Relaxed surfaces of SrLa2Te4 (I-42d)

Miller indices refer to the conventional cell with roughly a = 9.7 Å, c = 9.7 Å. A slab's termination, or an adsorbate's site, needn't be the most stable one. Unless it was free, the lattice is the bulk crystal's, which may come from another functional.

A (112) slab (12 La, 6 Sr and 24 Te atoms), relaxed in r2SCAN+rVV10 with the first 18 atoms held:
42
Lattice="8.4391 0 0 0 13.7798 0 0 0 27.306" pbc="T T F"
Te 6.787 1.722 11.529
Te 2.567 8.613 11.529
Te 1.095 4.121 11.799
Te 5.314 6.214 11.799
Te 3.67 12.057 12.309
Te 7.89 12.058 12.309
La 1.419 0.842 12.864
La 5.638 9.493 12.864
Te 3.907 2.769 13.787
La 7.013 4.287 13.837
La 2.794 6.048 13.837
Te 8.126 7.566 13.787
Sr 5.622 0 14.345
Sr 1.403 10.335 14.345
Te 8.192 1.723 15.507
Te 3.973 8.612 15.507
Te 6.72 11.011 15.777
Te 2.5 13.104 15.777
Te 3.608 10.579 7.925
Te 7.828 13.536 7.925
Te 6.422 5.038 8.297
Te 2.203 5.297 8.297
La 0.083 2.754 8.949
La 4.302 7.581 8.949
La 1.27 11.499 9.708
La 5.489 12.616 9.708
Te 2.634 0.765 9.775
Te 6.854 9.57 9.775
Sr 4.215 3.544 10.258
Sr 8.435 6.79 10.258
Te 5.161 5.063 16.698
Te 0.941 5.272 16.698
La 2.87 2.412 16.842
La 7.089 7.923 16.842
La 4.188 11.141 17.722
La 8.407 12.974 17.722
Te 5.401 0.442 18.121
Te 1.182 9.892 18.121
Sr 7.301 3.153 18.257
Sr 3.081 7.182 18.257
Te 1.332 1.446 19.438
Te 5.552 8.889 19.438

A (211) slab (12 La, 6 Sr and 24 Te atoms), relaxed in r2SCAN+rVV10 with the first 18 atoms held:
42
Lattice="8.4391 0 0 0.0028 13.7816 0 0 0 27.5281" pbc="T T F"
Te 4.527 2.623 11.576
Te 0.31 9.514 11.576
Te 1.716 5.021 11.752
Te 5.869 7.034 11.798
Te 3.36 12.878 12.402
Te 7.58 12.879 12.403
Sr 1.406 1.721 12.877
La 5.643 10.315 12.866
Te 3.122 8.467 13.741
Te 7.275 3.589 13.788
La 4.204 5.186 13.882
Sr 8.439 6.889 13.871
La 5.609 0.86 14.346
La 1.423 11.196 14.391
Te 3.121 2.622 15.554
Te 7.341 9.514 15.554
Te 4.53 11.912 15.73
Te 0.241 0.143 15.776
Te 3.188 0.414 7.943
Te 4.819 5.638 8.429
Te 0.694 6.061 8.376
La 2.661 3.415 9.011
Sr 6.831 8.204 8.977
Te 4.398 10.389 9.623
Te 0.017 1.586 9.666
La 1.554 12.394 9.988
Sr 5.56 13.725 9.965
La 2.86 7.615 10.386
La 7.11 4.368 10.493
Te 6.043 6.08 16.255
Te 1.937 6.086 16.744
Sr 4.055 8.766 16.927
La 0.017 3.389 17.186
La 7.064 11.946 17.755
Te 5.926 1.315 17.878
Sr 2.841 13.775 17.857
Te 1.504 10.597 17.97
La 4.325 4.085 18.266
La 7.933 7.709 18.275
Te 1.909 2.553 19.533
Te 5.831 9.693 19.494
Te 7.052 5.011 19.666

A (321) slab (16 La, 8 Sr and 32 Te atoms), relaxed in r2SCAN+rVV10 with the first 27 atoms held:
56
Lattice="8.4391 0 0 -2.8083 21.0522 0 0 0 27.6091" pbc="T T F"
Te 4.464 8.804 11.727
La 2.798 6.018 11.76
Te 4.527 0.755 11.976
La 1.392 10.354 12.122
La 2.831 15.583 12.093
Te 0.549 18.187 12.122
Te 4.769 18.188 12.123
Sr 5.628 12.029 12.433
Te 1.716 3.076 12.603
Te 0.311 13.603 12.603
Te 5.869 5.044 13.028
Sr -1.403 20.675 13.084
Te 0.31 7.521 13.279
La -1.388 16.16 13.756
Te 7.275 1.285 14.331
La 2.801 19.551 14.364
Te 4.53 14.288 14.581
La 4.204 2.835 14.726
La 5.643 8.064 14.697
Te -0.859 10.669 14.727
Te 3.36 10.668 14.726
Sr 0 4.51 15.037
Te 3.122 6.084 15.207
Te 1.719 16.61 15.207
Te 5.872 18.577 15.633
Sr 1.408 13.156 15.688
Te 3.121 0.002 15.883
Te 0.418 20.437 7.994
Te 1.526 16.342 9.019
Te 4.796 4.44 9.488
Te 0.668 4.838 9.523
La 0.205 13.515 9.503
La 2.675 2.087 9.608
La -1.209 18.15 9.591
Te -0.808 10.494 9.909
Sr 2.762 19.467 9.852
Te 0.031 0.143 9.951
Sr 6.893 7.067 10.382
Te 3.07 12.604 10.436
Te 6.064 15.177 10.542
La 7.101 2.767 11.16
La 1.441 8.571 16.193
La 5.254 12.017 16.896
Te 7.476 6.855 17.143
Te -1.262 14.815 17.153
La 4.256 16.245 17.178
La 0.026 0.478 17.295
Te 2.069 3.171 17.531
Te 6.218 2.899 17.618
Sr 0.009 18.026 17.64
Te 4.184 8.997 17.887
Te 3.097 19.392 18.033
Sr 4.56 5.694 18.075
Te 3.105 13.628 18.457
La 4.002 0.895 18.687
Te -1.204 20.251 19.72

A (411) slab (20 La, 10 Sr and 40 Te atoms), relaxed in r2SCAN+rVV10 with the first 28 atoms held:
70
Lattice="13.7816 0 0 6.8873 14.6174 0 0 0 28.347" pbc="T T F"
Te 16.402 14.508 11.936
Sr 8.612 3.249 12.338
Te 5.988 1.241 12.413
Te 10.48 5.97 12.516
Te 7.032 13.278 12.515
La 7.75 7.724 12.6
Sr 13.78 4.873 12.913
Te 9.512 10.447 13.085
La 10.313 13.788 13.48
Te 1.577 1.834 13.636
Te 5.02 9.142 13.637
Te 12.877 11.798 13.562
La 4.305 3.646 13.799
La 12.077 0.831 14.067
Te 16.404 6.388 14.233
Sr 15.501 9.746 14.635
Te 12.877 7.738 14.71
Te 7.034 5.158 14.812
Te 17.369 12.467 14.812
La 14.639 14.221 14.897
Sr 6.887 11.37 15.209
Te 9.514 2.327 15.382
La 10.315 5.667 15.777
Te 5.022 1.021 15.934
Te 12.878 3.678 15.859
Te 8.466 8.33 15.933
La 11.194 10.143 16.096
La 5.185 7.328 16.364
Te 12.836 2.782 7.906
Te 7.353 0.211 8.085
Sr 7.346 6.746 8.666
Te 8.559 3.768 8.875
La 10.358 0.996 8.967
Te 19.433 13.321 9.005
La 11.432 5.144 9.469
Te 9.945 8.326 9.499
La 5.5 2.338 9.574
Te 5.768 9.173 9.972
Sr 8.32 11.382 10.045
Te 10.37 14.053 10.043
Te 13.991 6.761 10.23
La 0.72 1.185 10.302
Te 2.755 3.81 10.608
Sr 13.703 13.047 10.639
Te 5.976 5.315 11.226
La 17.081 7.258 11.215
Te 15.378 10.1 11.193
Te 11.872 2.666 11.477
La 18.119 11.739 11.577
La 12.199 8.912 11.841
Te 9.471 12.891 16.396
Sr 1.89 1.723 16.928
Te 19.802 14.354 16.889
La 14.636 6.298 16.987
Te 13.957 11.597 17.036
Te 3.718 4.555 17.307
Sr 6.843 3.171 17.48
Te 16.414 8.778 17.66
Te 11.968 7.498 18.127
La 17.168 12.069 18.054
La 10.858 1.804 18.338
Te 6.092 10.135 18.295
Te 8.172 0.189 18.365
La 11.883 13.59 18.517
Te 9.332 4.673 18.822
Sr 8.994 8.086 19.132
La 7.656 12.865 19.208
Te 10.365 10.963 19.457
Te 2.726 0.644 19.873
Te 18.531 13.926 20.313

A (213) slab (16 La, 8 Sr and 32 Te atoms), relaxed in r2SCAN+rVV10 with the first 27 atoms held:
56
Lattice="8.4391 0 0 -2.814 21.0492 0 0 0 27.5489" pbc="T T F"
Te 2.501 16.346 11.726
Sr 4.217 19.17 11.751
Te 5.381 3.416 11.915
Te 2.265 6.946 12.03
Te 6.484 6.945 12.031
La 4.233 9.569 12.091
La 5.608 14.864 12.062
La 1.388 13.135 12.395
Te 8.128 1.111 12.633
Te 6.721 11.636 12.633
Te 1.095 20.105 13.029
La 0.013 4.532 13.06
Te -1.653 17.698 13.218
Sr -0.003 9.022 13.704
Te 2.501 2.814 14.331
Sr 4.217 5.639 14.355
Te 2.567 10.933 14.52
Te -0.549 14.464 14.635
Te 3.67 14.463 14.635
La 5.608 1.333 14.666
La 1.419 17.086 14.695
La -1.426 20.653 14.999
Te 5.314 8.629 15.238
Te 3.907 19.153 15.237
Te 1.095 6.573 15.634
La 5.638 12.05 15.665
Te 6.787 4.167 15.822
Te 6.514 4.647 8.021
Te 5.375 8.691 9.005
Sr 6.797 11.686 9.402
Te -2.031 20.27 9.437
Te 2.223 20.559 9.392
La 7.157 1.873 9.601
La -0.159 7.172 9.557
Te 1.301 4.086 9.921
La 4.331 5.68 9.9
Te -0.525 14.844 9.984
Te 1.033 10.068 10.461
Te 3.86 12.626 10.51
La 0.132 18.242 10.483
Sr 2.78 1.38 11.032
Sr 5.628 16.562 16.205
Sr 1.708 13.197 16.976
La 2.758 8.978 17.147
Te -0.34 18.485 17.061
La 1.394 3.695 17.278
Te -0.218 10.271 17.255
Te 7.84 0.891 17.445
Te 3.646 1.154 17.494
La 6.996 7.112 17.517
Te 2.797 16.405 17.938
La 2.549 19.523 17.951
Te 3.986 5.943 18.094
Te 4.134 11.528 18.363
Sr 5.841 3.263 18.731
Te -0.13 5.173 19.609

A (100) slab (12 La, 6 Sr and 24 Te atoms), relaxed in r2SCAN+rVV10 with the first 17 atoms held:
42
Lattice="9.7438 0 0 0 9.7463 0 0 0 30.2557" pbc="T T F"
La 2.436 1.218 12.187
Te 1.695 4.338 12.692
Te 3.176 7.845 12.692
Sr 4.872 4.873 13.432
Sr 0 7.31 13.432
Te 8.048 4.338 14.172
Te 6.567 7.845 14.172
La 7.308 1.218 14.677
Te 0.74 0.535 15.127
Te 4.132 1.901 15.127
La 1.245 3.655 15.868
La 3.627 8.528 15.868
Te 4.132 5.408 16.608
Te 0.74 6.775 16.608
La 7.308 6.091 17.058
Te 8.048 2.972 17.564
Te 6.567 9.211 17.564
Te 7.303 1.209 8.257
Sr 4.538 2.438 8.764
Sr 0.332 9.745 8.764
Te 1.434 3.112 9.116
Te 3.433 9.07 9.125
Te 5.541 5.383 10.064
La 2.435 6.087 10.139
Te 9.076 6.801 10.069
La 8.321 3.555 10.749
La 6.296 8.633 10.74
Te 9.043 0.557 11.811
Te 5.572 1.88 11.81
Sr 0.073 9.659 18.343
Sr 4.92 2.442 18.351
Te 1.716 2.879 18.857
Te 3.203 9.019 19.343
La 2.332 5.923 19.539
Te 8.961 6.739 19.945
Te 5.532 5.478 20.146
La 6.392 8.577 20.61
La 8.294 3.644 20.756
Te 9.112 0.569 21.502
La 2.319 1.637 21.62
Te 5.51 1.787 21.582
Te 1.337 4.475 22.326

A (211) slab (12 La, 6 Sr and 24 Te atoms), relaxed in r2SCAN+rVV10 with the first 18 atoms held:
42
Lattice="8.4391 0 0 0.0028 13.7816 0 0 0 27.3982" pbc="T T F"
Te 1.714 2.622 11.622
Te 5.935 9.512 11.622
Te 7.341 5.02 11.798
Te 3.055 7.033 11.844
Te 0.546 12.877 12.449
Te 4.766 12.877 12.449
Sr 7.031 1.72 12.923
La 2.829 10.314 12.912
Te 4.461 3.588 13.834
Te 0.308 8.466 13.787
La 1.39 5.184 13.928
Sr 5.625 6.888 13.917
La 2.795 0.858 14.392
La 7.048 11.195 14.437
Te 0.307 2.621 15.6
Te 4.527 9.512 15.6
Te 5.866 0.142 15.822
Te 1.716 11.91 15.776
Te 5.103 11.438 7.779
Te 0.579 0.595 7.909
Te 6.3 6.075 8.424
Te 2.015 5.742 8.465
Sr 4.154 8.561 8.854
La 8.34 3.431 9.007
Sr 3.098 13.354 9.539
La 7.221 12.431 9.671
Te 5.735 1.697 9.822
Te 1.517 10.341 9.851
La 0.027 7.601 10.345
La 4.28 4.44 10.389
La 5.581 3.261 16.882
Te 7.512 6.069 16.9
Sr 1.333 8.746 16.931
Te 3.331 5.85 16.968
La 4.197 12.039 17.783
Sr 8.438 13.769 17.881
Te 7.181 10.671 18.134
Te 3.081 1.403 18.163
La 5.339 8.099 18.222
La 1.126 3.924 18.272
Te 7.159 2.515 19.554
Te 3.085 9.708 19.588

A (312) slab (16 La, 8 Sr and 32 Te atoms), relaxed in r2SCAN+rVV10 with the first 27 atoms held:
56
Lattice="8.4391 0 0 2.8168 21.0511 0 0 0 27.6399" pbc="T T F"
Te 8.747 12.047 11.726
La 7.048 14.85 11.849
Te 8.749 20.184 12.007
Te 0.543 2.593 12.183
Te 4.763 2.593 12.183
Sr 7.031 5.26 12.153
Sr 5.625 10.523 12.153
La 1.39 8.852 12.485
Te 4.461 7.266 12.694
Te 5.869 17.791 12.694
Te 10.155 15.806 13.029
La 2.826 0.164 13.122
Te 4.527 13.418 13.309
La 2.795 4.691 13.758
Te 3.122 19.565 14.33
La 7.045 1.316 14.453
Te 8.746 6.651 14.611
Te 3.357 10.111 14.787
Te 7.577 10.111 14.788
Sr 9.845 12.778 14.757
Sr 8.439 18.04 14.757
La 4.204 16.37 15.09
Te 5.866 4.258 15.298
Te 7.275 14.784 15.299
Te 1.713 2.273 15.633
La 5.64 7.682 15.726
Te 7.341 20.935 15.913
Te 4.86 0.381 7.94
Te 5.902 4.479 9.044
Sr 3.013 2.775 9.456
Te 9.091 16.129 9.548
Sr 6.917 18.7 9.517
La 4.541 7.309 9.606
Te 4.846 15.801 9.637
La 6.854 1.428 9.937
Te 3.266 10.346 10.01
Te 4.213 20.704 10.019
Te 7.366 8.314 10.513
La 2.685 13.727 10.556
Te 1.894 5.814 10.693
La 2.866 18.068 11.144
La 5.617 12.256 16.196
La 9.53 8.813 16.944
Te 3.083 6.109 17.243
Te 3.241 14.087 17.213
Sr 8.476 4.63 17.301
Sr 4.225 20.371 17.406
La 4.216 2.787 17.583
Te 10.457 17.813 17.627
Te 6.307 17.533 17.749
La 8.709 15.181 18.001
Te 7.201 1.487 18.058
Te 8.238 12.034 18.077
Te 7.21 7.46 18.443
La 8.223 19.914 18.677
Te 3.198 0.788 19.767
